Relaxed structures from a DFT study of interstitial H near the interface of SiO2 on the polar faces of 4H-SiC

They can include metastable forms and reference structures, such as a clean host or a free molecule. Learned potentials proposed many of the starting structures, and made any amorphous part.

A periodic cell (C182H17O126Si240, net moment 1 μB), relaxed in HSE06:
565
Lattice="10.6704 11.089 0 -11.524 11.089 0 -0.8096 0.6209 25.9901" pbc="T T T"
C 4.056 4.634 0.512
C 3.632 15.723 0.516
C 3.165 7.624 0.64
C 2.739 18.714 0.638
C 0.968 5.3 0.739
C -4.944 6.863 0.716
C 6.152 6.863 0.714
C -2.826 9.031 0.714
C 8.27 9.033 0.715
C -3.562 12.136 0.743
C 7.535 12.136 0.749
C -6.591 12.723 0.658
C 4.508 12.722 0.664
C 0.542 16.39 0.734
C 1.884 2.382 0.776
C -1.085 3.053 0.808
C -1.914 6.068 0.821
C 0.181 8.289 0.82
C -5.793 9.817 0.792
C 5.304 9.818 0.796
C -8.782 10.562 0.772
C 2.317 10.561 0.776
C -0.674 11.203 0.781
C 10.421 11.204 0.782
C 1.46 13.47 0.775
C -1.511 14.141 0.802
C -4.494 14.98 0.788
C 6.605 14.979 0.796
C -2.341 17.157 0.814
C -0.247 19.38 0.816
Si 2.749 5.852 1.184
Si -7.899 13.987 1.244
Si 3.201 13.987 1.247
Si 2.324 16.941 1.181
Si -6.223 8.086 1.343
Si 4.873 8.087 1.344
Si -4.065 10.327 1.282
Si 7.032 10.328 1.287
Si -5.791 16.219 1.302
Si 5.308 16.218 1.306
Si 0.605 3.58 1.403
Si -2.362 4.321 1.408
Si -3.245 7.322 1.361
Si 1.893 8.818 1.358
Si -1.117 9.5 1.389
Si -7.065 11.044 1.37
Si 4.034 11.044 1.377
Si -10.067 11.752 1.394
Si 1.032 11.751 1.395
Si -4.929 13.265 1.36
Si 6.169 13.265 1.369
Si 0.179 14.669 1.397
Si -2.789 15.41 1.399
Si -0.655 17.674 1.445
Si -3.673 18.411 1.357
Si 1.466 19.909 1.353
Si -1.546 20.591 1.389
Si -0.228 6.585 1.452
Si -1.893 12.455 1.509
Si 9.204 12.456 1.516
C 2.748 5.843 3.136
C 2.323 16.932 3.131
C -3.222 7.319 3.243
C -6.221 8.072 3.225
C 4.875 8.073 3.226
C 1.904 8.805 3.244
C -4.064 10.313 3.199
C 7.033 10.315 3.204
C -7.064 11.037 3.247
C -4.932 13.241 3.243
C -7.906 13.989 3.17
C 3.194 13.987 3.172
C -5.799 16.201 3.201
C 5.3 16.2 3.206
C -3.651 18.409 3.239
C 1.477 19.895 3.238
C 0.617 3.61 3.279
C -2.363 4.358 3.279
C -0.223 6.571 3.304
C -1.099 9.521 3.269
C 4.035 11.037 3.254
C -10.058 11.759 3.271
C 1.041 11.757 3.271
C -1.923 12.477 3.341
C 9.173 12.479 3.349
C 6.167 13.241 3.252
C 0.192 14.698 3.272
C -2.79 15.447 3.269
C -0.65 17.661 3.295
C -1.528 20.612 3.269
Si 2.338 4.126 3.832
Si 4.445 6.342 3.829
Si -4.506 8.571 3.841
Si 6.589 8.573 3.841
Si -6.217 14.477 3.846
Si 1.914 15.215 3.827
Si 4.021 17.43 3.83
Si 0.208 1.897 3.934
Si -0.654 4.844 3.907
Si -3.661 5.595 3.865
Si 1.495 7.072 3.862
Si -1.518 7.804 3.898
Si -7.492 9.308 3.868
Si 3.605 9.308 3.874
Si 0.617 10.026 3.887
Si -2.372 10.751 3.904
Si 8.724 10.753 3.911
Si -5.355 11.519 3.864
Si 5.743 11.52 3.874
Si -8.34 12.269 3.86
Si 2.757 12.268 3.864
Si -0.217 12.985 3.927
Si -3.227 13.723 3.894
Si 7.87 13.724 3.906
Si 4.882 14.477 3.853
Si -1.08 15.933 3.895
Si -4.089 16.685 3.857
Si 1.069 18.161 3.853
Si -1.945 18.894 3.892
Si 0.19 21.115 3.884
C 2.338 4.126 5.744
C 4.45 6.345 5.731
C -4.506 8.565 5.74
C 6.588 8.568 5.738
C -6.213 14.471 5.744
C 1.917 15.214 5.735
C -4.084 16.686 5.746
C 4.027 17.431 5.733
C 1.066 18.163 5.745
C 0.199 1.899 5.806
C -0.658 4.85 5.785
C -3.656 5.596 5.756
C 1.49 7.074 5.757
C -1.513 7.808 5.778
C -7.491 9.305 5.758
C 3.605 9.306 5.767
C 0.621 10.03 5.779
C -2.373 10.754 5.782
C 8.723 10.76 5.791
C -5.356 11.507 5.752
C 5.742 11.51 5.766
C -8.341 12.263 5.759
C 2.756 12.262 5.764
C -0.226 12.986 5.798
C -3.228 13.722 5.771
C 7.868 13.724 5.785
C 4.885 14.47 5.752
C -1.082 15.938 5.771
C -1.942 18.897 5.771
C 0.193 21.119 5.775
Si 0.634 3.628 6.397
Si -2.372 4.363 6.389
Si 2.761 5.844 6.387
Si -0.221 6.579 6.384
Si -3.231 7.326 6.372
Si -6.214 8.068 6.367
Si 4.883 8.068 6.373
Si 1.906 8.798 6.395
Si -1.085 9.532 6.401
Si -4.084 10.279 6.392
Si 7.014 10.28 6.401
Si -7.061 11.027 6.386
Si 4.036 11.028 6.397
Si -10.042 11.757 6.401
Si 1.055 11.758 6.406
Si -1.946 12.484 6.384
Si 9.152 12.491 6.403
Si -4.94 13.228 6.374
Si 6.158 13.231 6.392
Si -7.912 13.983 6.386
Si 3.186 13.98 6.389
Si 0.213 14.718 6.38
Si -2.798 15.451 6.371
Si -5.797 16.201 6.359
Si 5.304 16.198 6.371
Si 2.334 16.933 6.379
Si -0.644 17.668 6.367
Si -3.662 18.418 6.361
Si 1.48 19.887 6.385
Si -1.515 20.621 6.399
C -3.23 7.332 8.25
C -2.793 15.448 8.246
C -5.799 16.203 8.24
C -0.64 17.672 8.24
C -3.663 18.424 8.234
C 0.634 3.628 8.28
C -2.369 4.362 8.267
C 2.758 5.843 8.282
C -0.219 6.581 8.262
C -6.213 8.068 8.257
C 4.886 8.067 8.265
C -9.19 8.798 8.272
C 1.905 8.798 8.285
C -1.081 9.537 8.281
C -4.084 10.285 8.278
C 7.013 10.283 8.289
C -7.062 11.023 8.279
C 4.035 11.025 8.293
C -10.042 11.758 8.285
C 1.054 11.76 8.293
C -1.946 12.481 8.254
C 9.151 12.492 8.279
C -4.944 13.218 8.254
C 6.157 13.224 8.277
C -7.91 13.976 8.28
C 3.187 13.972 8.285
C 0.219 14.717 8.255
C 5.303 16.197 8.256
C 2.33 16.932 8.272
C -1.513 20.625 8.278
Si -1.483 14.195 8.844
Si -4.533 14.949 8.83
Si -2.362 17.206 8.819
Si -1.075 3.124 8.893
Si 1.053 5.349 8.918
Si -1.937 6.104 8.859
Si -4.937 6.836 8.881
Si -7.91 7.566 8.906
Si 3.189 7.567 8.917
Si 0.197 8.298 8.91
Si -2.798 9.056 8.892
Si -5.788 9.787 8.912
Si 5.308 9.785 8.923
Si -8.763 10.522 8.907
Si 2.333 10.524 8.919
Si -11.757 11.266 8.902
Si -0.662 11.268 8.906
Si -3.649 12.011 8.908
Si 7.446 12.008 8.924
Si -6.641 12.742 8.933
Si 4.46 12.744 8.95
Si -9.612 13.487 8.917
Si 1.484 13.491 8.924
Si 6.579 14.952 8.871
Si -7.49 15.698 8.914
Si 3.6 15.696 8.908
Si 0.624 16.436 8.903
Si -5.36 17.922 8.885
Si -0.228 19.39 8.893
Si -3.227 20.136 8.9
C -1.942 6.11 10.721
C -1.469 14.182 10.702
C -4.54 14.94 10.677
C 6.57 14.946 10.736
C -2.363 17.21 10.664
C -1.074 3.123 10.778
C 1.056 5.343 10.821
C -4.939 6.839 10.767
C -7.907 7.567 10.808
C 3.195 7.569 10.82
C 0.193 8.288 10.802
C -2.799 9.067 10.773
C -5.787 9.788 10.813
C 5.309 9.784 10.825
C -8.764 10.52 10.792
C 2.33 10.524 10.805
C -11.756 11.27 10.783
C -0.665 11.275 10.796
C -3.644 12.02 10.814
C 7.453 12.009 10.827
C -9.608 13.489 10.811
C 1.483 13.498 10.827
C -7.484 15.698 10.818
C 3.594 15.696 10.802
C 0.619 16.43 10.808
C -5.359 17.921 10.779
C -0.232 19.381 10.78
C -3.227 20.133 10.791
C -6.641 12.74 10.859
C 4.462 12.743 10.882
Si -2.791 15.443 11.083
Si -2.387 4.378 11.268
Si -1.502 1.408 11.443
Si 0.625 3.614 11.443
Si -5.358 5.103 11.361
Si -0.254 6.551 11.422
Si -3.224 7.335 11.355
Si -6.203 8.067 11.448
Si -9.2 8.797 11.407
Si 1.899 8.799 11.42
Si -1.083 9.545 11.391
Si -4.078 10.292 11.424
Si 7.02 10.277 11.436
Si -10.044 11.758 11.396
Si 1.047 11.765 11.406
Si -1.935 12.516 11.447
Si -4.917 13.258 11.441
Si 0.177 14.709 11.45
Si -5.751 16.183 11.382
Si 2.327 16.933 11.438
Si -0.687 17.649 11.387
Si -3.642 18.387 11.381
Si -1.507 20.627 11.383
Si 2.769 5.845 11.451
Si 4.902 8.061 11.462
Si -7.073 10.999 11.47
Si 4.024 10.998 11.484
Si 6.193 13.251 11.476
Si -7.919 13.988 11.49
Si 3.174 13.992 11.499
C -2.782 15.425 12.805
C -2.42 4.403 13.059
C -5.353 5.105 13.211
C -3.221 7.347 13.214
C -10.035 11.754 13.25
C -1.5 20.63 13.249
C 0.619 3.597 13.348
C -0.277 6.506 13.336
C -9.22 8.792 13.278
C 1.882 8.796 13.292
C -1.08 9.552 13.258
C -4.082 10.306 13.31
C 7.022 10.273 13.322
C 1.052 11.766 13.261
C -5.703 16.172 13.259
C 2.332 16.951 13.34
C -0.718 17.615 13.285
C -3.624 18.354 13.274
C -1.483 1.403 13.371
C 2.792 5.859 13.352
C -6.192 8.067 13.385
C 4.921 8.055 13.402
C -7.074 10.982 13.391
C 4.022 10.978 13.405
C -1.938 12.54 13.421
C -4.899 13.273 13.37
C 6.225 13.259 13.42
C 0.138 14.711 13.4
C -7.927 14.006 13.452
C 3.164 14.013 13.461
Si -3.636 5.612 13.775
Si -1.514 7.806 13.832
Si -1.329 15.878 13.834
Si -3.883 16.523 13.781
Si -1.929 18.894 13.834
Si -2.655 2.784 13.944
Si -0.799 4.718 13.904
Si -6.586 6.313 13.896
Si 4.56 6.298 13.914
Si 1.432 7.073 13.901
Si -4.453 8.566 13.93
Si -10.475 10.038 13.869
Si 0.619 10.044 13.878
Si -2.369 10.775 13.919
Si 8.741 10.751 13.906
Si -8.357 12.232 13.95
Si -3.165 13.969 13.863
Si -6.168 14.506 13.95
Si 4.937 14.517 13.95
Si 0.981 18.161 13.882
Si 0.239 1.859 13.972
Si 2.268 4.188 14.02
Si 6.665 8.522 13.953
Si -7.548 9.22 14.021
Si 3.558 9.214 14.034
Si -5.356 11.532 13.955
Si 5.745 11.509 13.973
Si 2.737 12.237 13.959
Si -0.201 12.96 13.986
Si 1.817 15.286 14.033
C -2.802 15.493 15.121
C -1.66 3.735 15.303
H -3.564 5.577 15.257
H 1.287 7.155 15.348
H 0.827 18.234 15.33
O -6.343 6.172 15.522
O 4.795 6.159 15.543
O -1.596 7.925 15.459
O -10.419 10.199 15.513
O 0.668 10.211 15.522
O -2.367 10.506 15.547
O 8.744 10.504 15.54
O -1.984 19.026 15.464
O 0.438 1.635 15.63
O 1.984 4.484 15.634
O -4.13 8.579 15.56
O 6.995 8.558 15.582
O -7.775 8.94 15.639
O -5.462 11.544 15.571
O 5.635 11.505 15.588
O -8.563 12.105 15.579
O 2.522 12.116 15.587
O -0.003 12.743 15.646
O -6.004 14.718 15.579
O 5.125 14.752 15.572
O 1.556 15.577 15.646
O 3.329 8.933 15.651
Si -2.634 8.997 16.107
Si -3.033 20.087 16.113
Si -9.988 11.618 16.202
Si 1.099 11.63 16.212
H -2.819 15.533 16.206
H -1.69 3.833 16.379
Si -6.341 15.998 16.508
Si 4.766 16.033 16.494
H -0.725 1.737 17.078
Si 2.394 5.127 17.075
O 2.444 6.742 17.085
Si -8.026 8.246 17.099
Si 3.073 8.239 17.11
Si -5.313 11.842 17.137
Si 5.781 11.824 17.148
H -1.134 12.852 17.081
Si 1.977 16.225 17.079
O 2.011 17.84 17.077
O -4.081 12.865 17.324
O 7.009 12.85 17.334
O -7.653 15.646 17.381
O 3.458 15.659 17.371
O -4.842 5.312 17.647
O -5.263 16.364 17.647
O -2.367 8.934 17.673
O 4.445 12.541 17.732
O -6.645 12.555 17.736
O -2.777 20.03 17.681
O -6.571 8.191 17.785
O 4.525 8.182 17.802
O -9.875 11.485 17.804
O 1.219 11.488 17.812
O -1.092 1.537 17.947
O -5.043 10.408 17.852
O 6.056 10.399 17.874
O -1.514 12.635 17.941
O -9.022 9.093 18.054
O 2.073 9.091 18.057
O 1.5 4.583 18.308
O 1.091 15.682 18.319
Si -2.923 13.246 18.381
Si 8.167 13.23 18.392
O -2.401 3.764 18.523
O -2.815 14.868 18.505
Si -5.531 9.073 18.632
Si 5.568 9.062 18.648
O -2.165 6.472 18.705
O -2.581 17.567 18.707
Si -2.721 7.981 18.923
Si -9.623 10.317 18.927
Si 1.475 10.316 18.93
Si -3.138 19.074 18.928
O -4.33 8.075 19.04
O -4.748 19.156 19.043
Si -6.984 13.308 19.134
Si 4.12 13.304 19.127
Si -5.24 5.042 19.234
Si -5.657 16.127 19.242
O -8.545 13.695 19.269
O 2.561 13.696 19.27
O -6.058 14.577 19.409
O 5.052 14.572 19.383
Si -2.424 5.069 19.486
Si -2.837 16.16 19.482
Si 1.875 3.714 19.638
Si 1.459 14.804 19.643
O 0.069 10.018 19.655
H -6.705 17.027 19.712
H 4.374 17.015 19.718
O -0.36 21.11 19.651
O 7.743 12.532 19.787
O -3.353 12.551 19.778
O 4.858 9.548 20
O -6.241 9.56 19.982
O -3.9 5.231 20.125
O -8.59 10.66 20.149
O 2.512 10.66 20.147
O -4.313 16.315 20.125
O 0.517 3.017 20.175
O -2.05 8.591 20.244
O 0.101 14.104 20.176
O -6.573 12.256 20.277
O 4.535 12.252 20.271
O -2.476 19.684 20.254
O -1.333 4.85 20.65
O -1.749 15.936 20.646
Si -7.044 10.769 20.663
Si 4.057 10.769 20.665
Si -1.011 9.683 20.808
Si -1.431 20.775 20.812
O 2.426 4.661 20.861
O 2.011 15.744 20.872
Si -0.522 3.599 21.286
O -1.858 10.969 21.304
O 9.25 10.97 21.317
Si 8.249 12.245 21.286
Si -2.851 12.25 21.276
Si -0.941 14.685 21.285
O -1.554 2.455 21.733
O -1.974 13.541 21.731
O 1.053 6.696 21.764
O 0.633 17.781 21.764
O -0.248 9.006 22.067
O -0.662 20.095 22.065
Si 1.653 5.243 22.168
O -6.579 10.686 22.213
O 4.514 10.694 22.218
O -4.174 12.028 22.204
O 6.925 12.023 22.214
Si 1.232 16.329 22.174
O 0.412 4.216 22.479
O -0.011 15.302 22.481
Si 0.194 7.632 22.765
Si -0.226 18.719 22.763
Si -5.473 11.53 23.062
Si 5.623 11.531 23.068
O -1.122 6.788 23.228
O -1.545 17.877 23.223
O 2.535 5.489 23.504
O 2.109 16.577 23.511
O -6.301 12.656 23.843
O 4.8 12.661 23.848
O 1.147 7.921 24.048
O 0.724 19.007 24.048
O -2.266 4.463 24.134
O -2.691 15.551 24.128
O -7.402 14.789 24.244
O 3.697 14.789 24.249
O -1.342 2.035 24.342
O -6.025 5.997 24.329
O -7.163 8.19 24.289
O -4.422 8.248 24.307
O 3.931 8.187 24.288
O -4.931 10.652 24.293
O 6.16 10.65 24.299
O -1.767 13.122 24.34
O -6.453 17.086 24.326
O -4.851 19.338 24.307
O -8.721 10.119 24.352
O 2.378 10.118 24.355
O -2.386 10.38 24.361
O -11.101 11.253 24.355
O 0 11.253 24.356
O -8.897 12.673 24.384
O 2.204 12.672 24.389
O -2.817 21.472 24.362
Si -1.505 5.877 24.498
Si -1.93 16.966 24.492
Si -7.848 16.263 24.614
Si 3.252 16.263 24.619
Si -5.782 7.517 24.84
Si 5.313 7.517 24.838
Si -8.659 8.565 24.779
Si 2.436 8.564 24.781
Si -3.784 9.677 24.85
Si -7.443 13.292 24.763
Si 3.657 13.293 24.769
Si 7.31 9.678 24.852
Si -9.601 11.326 24.921
Si 1.499 11.325 24.925
Si -1.465 11.631 24.91
Si 9.629 11.633 24.911
Si -2.301 3.124 25.076
Si -2.726 14.212 25.07
O -0.098 5.667 25.318
O -0.524 16.755 25.313
O -2.541 6.764 25.38
O -4.076 13.233 25.358
O 7.021 13.233 25.365
O -2.967 17.854 25.373
H 0.989 3.013 25.672
H -0.647 8.863 25.716
H -6.632 10.448 25.69
H 4.465 10.451 25.694
H 0.57 14.099 25.671
H -5.274 15.588 25.684
H 5.826 15.587 25.692
H -1.078 19.957 25.712
